Relaxed structures: CuAl3P2Se2

In CuAl3P2Se2, every Se atom was replaced by S or Te. Each began in the structure of CuAl3P2Se2, and the atoms and the lattice relaxed within its symmetry.

CuAl3P2Se2 (P-4m2), relaxed in PBEsol (VASP):
{"group": "P-4m2", "cell": {"a": 3.885, "c": 11.069}, "sites": [["Al", "1d", 0, 0, 0.5], ["Al", "2f", 0.5, 0.5, 0.2549], ["Cu", "1a", 0, 0, 0], ["P", "2g", 0, 0.5, 0.3769], ["Se", "2g", 0, 0.5, 0.8756]]}

CuAl3P2Se2 (P-4m2), relaxed in PBEsol+U+SOC (our DFT code):
{"group": "P-4m2", "cell": {"a": 3.886, "c": 11.139}, "sites": [["Al", "1d", 0, 0, 0.5], ["Al", "2f", 0.5, 0.5, 0.2563], ["Cu", "1a", 0, 0, 0], ["P", "2g", 0, 0.5, 0.3777], ["Se", "2g", 0, 0.5, 0.8724]]}

CuAl3P2Se2 (P-4m2), relaxed in SCAN+rVV10 (VASP):
{"group": "P-4m2", "cell": {"a": 3.876, "c": 11.074}, "sites": [["Al", "1d", 0, 0, 0.5], ["Al", "2f", 0.5, 0.5, 0.2554], ["Cu", "1a", 0, 0, 0], ["P", "2g", 0, 0.5, 0.3771], ["Se", "2g", 0, 0.5, 0.8738]]}

CuAl3P2Se2 (P-4m2), relaxed in ωB97X (VASP):
{"group": "P-4m2", "cell": {"a": 3.887, "c": 11.26}, "sites": [["Al", "1d", 0, 0, 0.5], ["Al", "2f", 0.5, 0.5, 0.2588], ["Cu", "1a", 0, 0, 0], ["P", "2g", 0, 0.5, 0.379], ["Se", "2g", 0, 0.5, 0.8673]]}

CuAl3P2Se2 (P-4m2), relaxed in vdW-DF-cx (SIESTA):
{"group": "P-4m2", "cell": {"a": 3.919, "c": 11.217}, "sites": [["Al", "1d", 0, 0, 0.5], ["Al", "2f", 0.5, 0.5, 0.2565], ["Cu", "1a", 0, 0, 0], ["P", "2g", 0, 0.5, 0.3776], ["Se", "2g", 0, 0.5, 0.8728]]}

CuAl3P2S2 (P-4m2), relaxed in PBEsol (VASP):
{"group": "P-4m2", "cell": {"a": 3.799, "c": 10.669}, "sites": [["Al", "1d", 0, 0, 0.5], ["Al", "2f", 0.5, 0.5, 0.2407], ["Cu", "1a", 0, 0, 0], ["P", "2g", 0, 0.5, 0.3696], ["S", "2g", 0, 0.5, 0.8811]]}

CuAl3P2S2 (P-4m2), relaxed in PBEsol+U+SOC (our DFT code):
{"group": "P-4m2", "cell": {"a": 3.803, "c": 10.754}, "sites": [["Al", "1d", 0, 0, 0.5], ["Al", "2f", 0.5, 0.5, 0.2428], ["Cu", "1a", 0, 0, 0], ["P", "2g", 0, 0.5, 0.3708], ["S", "2g", 0, 0.5, 0.8775]]}

CuAl3P2S2 (P-4m2), relaxed in SCAN+rVV10 (VASP):
{"group": "P-4m2", "cell": {"a": 3.792, "c": 10.678}, "sites": [["Al", "1d", 0, 0, 0.5], ["Al", "2f", 0.5, 0.5, 0.2416], ["Cu", "1a", 0, 0, 0], ["P", "2g", 0, 0.5, 0.3701], ["S", "2g", 0, 0.5, 0.879]]}

CuAl3P2Te2 (P-4m2), relaxed in PBEsol (VASP):
{"group": "P-4m2", "cell": {"a": 4.032, "c": 11.551}, "sites": [["Al", "1d", 0, 0, 0.5], ["Al", "2f", 0.5, 0.5, 0.274], ["Cu", "1a", 0, 0, 0], ["P", "2g", 0, 0.5, 0.3869], ["Te", "2g", 0, 0.5, 0.8698]]}

CuAl3P2Te2 (P-4m2), relaxed in PBEsol+U+SOC (our DFT code):
{"group": "P-4m2", "cell": {"a": 4.032, "c": 11.603}, "sites": [["Al", "1d", 0, 0, 0.5], ["Al", "2f", 0.5, 0.5, 0.2749], ["Cu", "1a", 0, 0, 0], ["P", "2g", 0, 0.5, 0.3874], ["Te", "2g", 0, 0.5, 0.8673]]}

CuAl3P2Te2 (P-4m2), relaxed in SCAN+rVV10 (VASP):
{"group": "P-4m2", "cell": {"a": 4.02, "c": 11.55}, "sites": [["Al", "1d", 0, 0, 0.5], ["Al", "2f", 0.5, 0.5, 0.2737], ["Cu", "1a", 0, 0, 0], ["P", "2g", 0, 0.5, 0.3867], ["Te", "2g", 0, 0.5, 0.8699]]}

CuAl3P2Te2 (P-4m2), relaxed in vdW-DF-cx (SIESTA):
{"group": "P-4m2", "cell": {"a": 4.067, "c": 11.693}, "sites": [["Al", "1d", 0, 0, 0.5], ["Al", "2f", 0.5, 0.5, 0.2749], ["Cu", "1a", 0, 0, 0], ["P", "2g", 0, 0.5, 0.3873], ["Te", "2g", 0, 0.5, 0.8675]]}

CuAl3P2S2 (P-4m2), held on the lattice of CuAl3P2Se2, relaxed in HSE06 (our DFT code):
{"group": "P-4m2", "cell": {"a": 3.892, "c": 11.198}, "sites": [["Al", "1d", 0, 0, 0.5], ["Al", "2f", 0.5, 0.5, 0.2472], ["Cu", "1a", 0, 0, 0], ["P", "2g", 0, 0.5, 0.373], ["S", "2g", 0, 0.5, 0.8706]]}

CuAl3P2S2 (P-4m2), held on the lattice of CuAl3P2Se2, relaxed in PBEsol (VASP):
{"group": "P-4m2", "cell": {"a": 3.886, "c": 11.069}, "sites": [["Al", "1d", 0, 0, 0.5], ["Al", "2f", 0.5, 0.5, 0.2426], ["Cu", "1a", 0, 0, 0], ["P", "2g", 0, 0.5, 0.3706], ["S", "2g", 0, 0.5, 0.8785]]}

CuAl3P2S2 (P-4m2), held on the lattice of CuAl3P2Se2, relaxed in r2SCAN (our DFT code):
{"group": "P-4m2", "cell": {"a": 3.891, "c": 11.129}, "sites": [["Al", "1d", 0, 0, 0.5], ["Al", "2f", 0.5, 0.5, 0.2446], ["Cu", "1a", 0, 0, 0], ["P", "2g", 0, 0.5, 0.3716], ["S", "2g", 0, 0.5, 0.8749]]}

CuAl3P2S2 (P-4m2), held on the lattice of CuAl3P2Se2, relaxed in PBEsol+U+SOC (our DFT code):
{"group": "P-4m2", "cell": {"a": 3.886, "c": 11.139}, "sites": [["Al", "1d", 0, 0, 0.5], ["Al", "2f", 0.5, 0.5, 0.2452], ["Cu", "1a", 0, 0, 0], ["P", "2g", 0, 0.5, 0.372], ["S", "2g", 0, 0.5, 0.874]]}

CuAl3P2S2 (P-4m2), held on the lattice of CuAl3P2Se2, relaxed in SCAN+rVV10 (VASP):
{"group": "P-4m2", "cell": {"a": 3.876, "c": 11.075}, "sites": [["Al", "1d", 0, 0, 0.5], ["Al", "2f", 0.5, 0.5, 0.2439], ["Cu", "1a", 0, 0, 0], ["P", "2g", 0, 0.5, 0.3712], ["S", "2g", 0, 0.5, 0.8758]]}

CuAl3P2S2 (P-4m2), held on the lattice of CuAl3P2Se2, relaxed in ωB97X (VASP):
{"group": "P-4m2", "cell": {"a": 3.883, "c": 11.256}, "sites": [["Al", "1d", 0, 0, 0.5], ["Al", "2f", 0.5, 0.5, 0.249], ["Cu", "1a", 0, 0, 0], ["P", "2g", 0, 0.5, 0.3739], ["S", "2g", 0, 0.5, 0.8671]]}
